Relaxed surfaces of Si3GaSe (P-3m1)

Miller indices refer to the conventional cell with roughly a = 3.8 Å, c = 34.7 Å. A slab's termination, or an adsorbate's site, needn't be the most stable one. Unless it was free, the lattice is the bulk crystal's, which may come from another functional.

A (0001) slab (4 Ga, 4 Se and 12 Si atoms), relaxed in r2SCAN+rVV10 with the first 12 atoms held:
20
Lattice="3.8216 0 0 -1.9108 3.3096 0 0 0 45.3697" pbc="T T F"
Si 0 0 13.621
Si 0 2.206 14.413
Si 0 2.206 16.766
Si 1.911 1.103 17.559
Si 1.911 1.103 19.912
Si 0 0 20.704
Si 0 0 23.059
Si 0 2.206 23.845
Ga 0 2.206 26.236
Se 1.911 1.103 27.356
Se 0 0 30.6
Ga 1.911 1.103 31.719
Se 0 2.206 6.97
Ga 1.911 1.103 8.09
Si 1.911 1.103 10.48
Si 0 0 11.267
Si 1.911 1.103 34.11
Si 0 2.206 34.89
Ga 0 2.206 37.281
Se 0 0 38.4

A (10-10) slab (16 Ga, 16 Se and 48 Si atoms), relaxed in r2SCAN+rVV10:
80
Lattice="3.8216 0 0 0 34.6745 0 0 0 27.1783" pbc="T T F"
Si 0 21.148 6.925
Se 0 4.848 7.479
Si 0 12.417 7.522
Si 1.911 22.403 7.478
Ga 1.911 24.72 7.762
Si 1.911 1.293 8.036
Si 1.911 13.697 7.952
Ga 1.911 3.704 8.303
Se 0 26.18 8.299
Se 1.911 7.678 8.405
Si 1.911 15.912 8.578
Si 0 19.681 8.871
Si 0 17.238 9.039
Si 0 0.479 9.054
Ga 0 32.808 9.314
Ga 0 8.51 9.537
Si 0 10.986 9.465
Se 1.911 31.362 9.818
Si 1.911 22.703 9.882
Si 1.911 20.361 10.076
Si 1.911 13.955 10.406
Si 1.911 11.569 10.664
Se 1.911 4.274 10.797
Ga 0 25.88 10.865
Si 0 23.512 10.965
Si 0 16.916 11.391
Si 0 0.663 11.45
Si 0 14.617 11.547
Ga 0 3.072 11.688
Se 1.911 27.147 11.8
Se 0 7.39 11.86
Ga 1.911 32.031 12.29
Si 1.911 19.954 12.358
Si 1.911 34.417 12.439
Si 1.911 17.672 12.476
Si 1.911 10.808 12.887
Ga 1.911 8.43 12.976
Se 0 30.746 13.124
Si 0 23.048 13.246
Si 0 20.75 13.413
Si 0 13.924 13.766
Si 0 11.626 13.932
Se 0 3.929 14.054
Ga 1.911 26.244 14.203
Si 1.911 23.867 14.291
Si 1.911 0.258 14.739
Si 1.911 17.002 14.702
Si 1.911 14.72 14.82
Ga 1.911 2.644 14.888
Se 0 27.285 15.318
Se 1.911 7.527 15.379
Ga 0 31.603 15.49
Si 0 20.057 15.631
Si 0 34.011 15.728
Si 0 17.758 15.787
Si 0 11.162 16.213
Ga 0 8.795 16.313
Se 1.911 30.401 16.381
Si 1.911 23.106 16.514
Si 1.911 20.72 16.772
Si 1.911 14.314 17.102
Si 1.911 11.971 17.296
Se 1.911 3.312 17.36
Ga 0 26.164 17.641
Si 0 23.688 17.714
Ga 0 1.866 17.864
Si 0 17.437 18.139
Si 0 34.196 18.124
Si 0 14.994 18.308
Si 1.911 18.763 18.6
Se 1.911 26.997 18.773
Se 0 8.494 18.88
Ga 1.911 30.97 18.875
Si 1.911 33.381 19.142
Si 1.911 20.977 19.226
Ga 1.911 9.954 19.416
Si 1.911 12.271 19.7
Si 0 22.258 19.656
Se 0 29.826 19.7
Si 0 13.527 20.253

A (10-10) slab (16 Ga, 16 Se and 48 Si atoms), relaxed in r2SCAN+rVV10:
80
Lattice="3.8216 0 0 0 34.6745 0 0 0 27.1783" pbc="T T F"
Si 0 21.133 6.924
Se 0 4.776 7.411
Si 1.911 22.393 7.471
Si 0 12.405 7.563
Ga 1.911 24.709 7.758
Si 1.911 13.689 7.957
Si 1.911 1.256 8.078
Ga 1.911 3.668 8.273
Se 0 26.17 8.285
Se 1.911 7.618 8.421
Si 1.911 15.904 8.58
Si 0 19.668 8.871
Si 0 17.228 9.039
Si 0 0.416 9.062
Ga 0 32.745 9.33
Ga 0 8.478 9.526
Si 0 10.946 9.479
Se 1.911 31.308 9.846
Si 1.911 22.698 9.877
Si 1.911 20.356 10.075
Si 1.911 13.939 10.408
Si 1.911 11.555 10.669
Se 1.911 4.271 10.767
Ga 0 25.878 10.856
Si 0 23.511 10.959
Si 0 0.659 11.446
Si 0 16.908 11.392
Si 0 14.609 11.546
Ga 0 3.072 11.658
Se 1.911 27.146 11.783
Se 0 7.379 11.876
Ga 1.911 32.023 12.311
Si 1.911 19.954 12.358
Si 1.911 34.412 12.441
Si 1.911 17.67 12.475
Si 1.911 10.8 12.894
Ga 1.911 8.42 12.981
Si 0 23.052 13.24
Se 0 30.746 13.151
Si 0 20.753 13.411
Si 0 13.921 13.767
Si 0 11.622 13.938
Se 0 3.929 14.027
Ga 1.911 26.254 14.197
Si 1.911 23.875 14.284
Si 1.911 0.262 14.737
Si 1.911 17.005 14.703
Si 1.911 14.721 14.82
Ga 1.911 2.651 14.868
Se 0 27.296 15.302
Se 1.911 7.528 15.395
Ga 0 31.603 15.52
Si 0 20.065 15.632
Si 0 34.015 15.732
Si 0 17.766 15.787
Si 0 11.164 16.219
Ga 0 8.797 16.322
Se 1.911 30.404 16.412
Si 1.911 23.12 16.509
Si 1.911 20.735 16.77
Si 1.911 14.318 17.104
Se 1.911 3.367 17.332
Si 1.911 11.977 17.301
Si 0 23.728 17.7
Ga 0 26.196 17.652
Ga 0 1.93 17.848
Si 0 17.446 18.139
Si 0 34.258 18.117
Si 0 15.006 18.307
Si 1.911 18.77 18.598
Se 1.911 27.056 18.757
Se 0 8.504 18.893
Ga 1.911 31.007 18.906
Si 1.911 33.419 19.1
Si 1.911 20.985 19.221
Ga 1.911 9.965 19.421
Si 0 22.27 19.616
Si 1.911 12.282 19.707
Se 0 29.898 19.767
Si 0 13.541 20.255

A (11-23) slab (24 Ga, 24 Se and 72 Si atoms), relaxed in r2SCAN+rVV10:
120
Lattice="6.6191 0 0 3.3096 35.1451 0 0 0 25.2131" pbc="T T F"
Si 6.583 21.636 7.168
Si 3.433 12.754 7.343
Se 6.824 2.838 7.483
Si 5.171 16.577 7.496
Si 6.446 34.708 7.512
Si 8.221 23.189 7.647
Se 4.35 26.5 7.553
Ga 2.223 1.739 7.922
Se 2.052 7.003 7.855
Si 5.111 14.236 7.936
Ga 8.937 25.455 7.967
Si 7.248 17.429 8.24
Se 6.635 30.488 8.155
Si 7.763 19.748 8.286
Si 3.47 20.156 8.258
Ga 3.91 8.262 8.455
Si 4.231 10.665 8.471
Si 4.388 33.916 8.631
Ga 4.665 31.555 8.774
Si 3.41 22.386 8.926
Si 8.621 34.675 8.883
Si 5.702 23.083 8.971
Si 6.386 10.966 9.169
Si 6.76 13.204 9.17
Si 2.365 13.877 9.193
Ga 5.603 1.875 9.316
Ga 5.564 25.47 9.369
Se 3.442 3.053 9.588
Si 2.196 16.21 9.577
Se 5.321 6.608 9.692
Si 4.431 16.929 9.746
Se 7.716 26.682 9.669
Ga 1.023 7.399 9.981
Se 3.27 30.034 10.055
Si 4.419 19.213 10.166
Ga 7.674 31.144 10.214
Si 6.653 19.875 10.389
Si 1.086 9.705 10.548
Si 3.25 10.602 10.648
Si 7.706 33.494 10.679
Si 5.473 34.309 10.751
Si 6.685 22.155 10.868
Si 2.265 22.955 10.931
Si 3.273 12.886 11.104
Ga 2.294 1.545 11.221
Si 5.519 13.523 11.221
Se 6.7 2.633 11.408
Ga 8.863 25.294 11.419
Se 4.504 26.283 11.522
Si 5.485 15.839 11.561
Se 2.11 5.958 11.708
Si 7.733 16.5 11.68
Ga 4.308 7.076 11.934
Se 6.568 29.727 11.938
Si 7.76 18.778 12.09
Si 3.336 19.57 12.214
Ga 4.361 30.814 12.157
Si 4.35 9.427 12.341
Si 6.556 10.173 12.547
Si 4.406 33.187 12.529
Si 3.372 21.855 12.666
Si 8.832 33.986 12.684
Si 5.579 22.602 12.873
Si 6.592 12.459 12.999
Ga 5.567 1.215 13.057
Si 2.168 13.251 13.123
Se 3.361 2.302 13.275
Ga 5.621 24.953 13.279
Si 2.196 15.529 13.533
Se 7.819 26.071 13.505
Se 5.424 5.745 13.691
Si 4.444 16.189 13.652
Ga 1.065 6.735 13.794
Se 3.229 29.396 13.805
Si 4.41 18.506 13.992
Ga 7.635 30.484 13.992
Si 6.655 19.143 14.109
Si 1.044 9.074 14.282
Si 3.243 9.874 14.346
Si 7.765 32.865 14.462
Si 5.532 33.68 14.534
Si 6.679 21.427 14.565
Si 2.223 22.323 14.665
Si 3.276 12.153 14.824
Ga 2.255 0.884 14.999
Si 5.509 12.816 15.047
Se 6.658 1.994 15.158
Ga 8.906 24.629 15.232
Se 2.212 5.347 15.544
Si 5.497 15.1 15.467
Se 4.607 25.421 15.521
Si 7.733 15.819 15.636
Se 6.487 28.976 15.625
Ga 4.365 6.558 15.844
Ga 4.326 30.153 15.897
Si 7.563 18.151 16.02
Si 3.169 18.825 16.043
Si 3.542 21.063 16.044
Si 4.227 8.945 16.243
Si 6.519 9.643 16.287
Si 4.618 32.499 16.33
Ga 5.264 0.474 16.439
Si 8.85 33.257 16.582
Si 5.698 21.363 16.742
Ga 6.019 23.766 16.758
Si 2.166 12.28 16.927
Si 6.459 11.872 16.955
Si 2.681 14.6 16.973
Se 3.294 1.54 17.058
Ga 0.992 6.574 17.246
Si 4.818 17.793 17.277
Ga 7.706 30.29 17.291
Se 7.877 25.026 17.358
Si 1.707 8.839 17.566
Se 5.578 5.528 17.66
Si 4.757 15.451 17.717
Se 3.105 29.19 17.73
Si 6.792 32.466 17.701
Si 6.496 19.274 17.87
Si 3.346 10.392 18.045
